Relaxed point defects in Y3Si4 (Cmcm)

Each is one defect in a periodic cell, named by the atoms that it adds and removes. Nearby atoms may have rearranged, and its site needn't be the most stable one. Unless it was free, the lattice is the bulk crystal's, which may come from another functional.

One Y vacancy (Si40Y29), relaxed in r2SCAN:
69
Lattice="0 -10.5284 0 -9.9889 5.2642 0 0 0 -13.6983" pbc="T T T"
Si -5.992 -4.845 -13.278
Si -3.997 0.419 -13.278
Y -4.026 -7.061 -12.378
Y -5.963 -1.797 -12.378
Y 0 -7.123 -12.313
Y -1.954 -1.736 -12.305
Y -8.035 3.528 -12.305
Si -1.963 -9.317 -12.15
Si -8.026 -4.053 -12.15
Si 0 -4.055 -12.197
Si -3.939 -3.994 -12.224
Si -6.05 1.27 -12.224
Si -2.076 -7.824 -10.274
Y -5.954 -4.872 -10.274
Y -1.997 -4.905 -10.274
Si 0 -2.659 -10.274
Si -7.913 -2.56 -10.274
Si -3.983 -2.552 -10.274
Y -7.992 0.359 -10.274
Y -4.035 0.393 -10.274
Si -6.006 2.712 -10.274
Si -1.963 -9.317 -8.397
Si -8.026 -4.053 -8.397
Si 0 -4.055 -8.351
Si -3.939 -3.994 -8.323
Si -6.05 1.27 -8.323
Y -4.026 -7.061 -8.169
Y 0 -7.123 -8.235
Y -5.963 -1.797 -8.169
Y -1.954 -1.736 -8.242
Y -8.035 3.528 -8.242
Si -5.992 -4.845 -7.269
Si -3.997 0.419 -7.269
Si -2.004 -5.567 -6.551
Si -7.985 -0.303 -6.551
Si 0 -0.358 -6.462
Y -1.968 -8.73 -5.547
Y -8.021 -3.466 -5.547
Y 0 -3.469 -5.532
Y -3.985 -3.449 -5.474
Y -6.004 1.816 -5.474
Si 0 -6.516 -5.374
Si -2.022 -1.243 -5.367
Si -7.967 4.021 -5.367
Si -3.982 -6.495 -5.338
Si -6.007 -1.231 -5.338
Si -3.94 -7.984 -3.425
Si 0 -7.959 -3.425
Y -5.992 -5.646 -3.425
Y -1.983 -5.628 -3.425
Si -6.049 -2.72 -3.425
Si -1.953 -2.684 -3.425
Y -8.006 -0.363 -3.425
Y -3.997 -0.382 -3.425
Y 0 -0.379 -3.425
Si -8.036 2.58 -3.425
Si -3.982 -6.495 -1.511
Si 0 -6.516 -1.475
Si -6.007 -1.231 -1.511
Si -2.022 -1.243 -1.482
Si -7.967 4.021 -1.482
Y -3.985 -3.449 -1.375
Y -6.004 1.816 -1.375
Y -1.968 -8.73 -1.303
Y -8.021 -3.466 -1.303
Y 0 -3.469 -1.317
Si 0 -0.358 -0.387
Si -2.004 -5.567 -0.298
Si -7.985 -0.303 -0.298
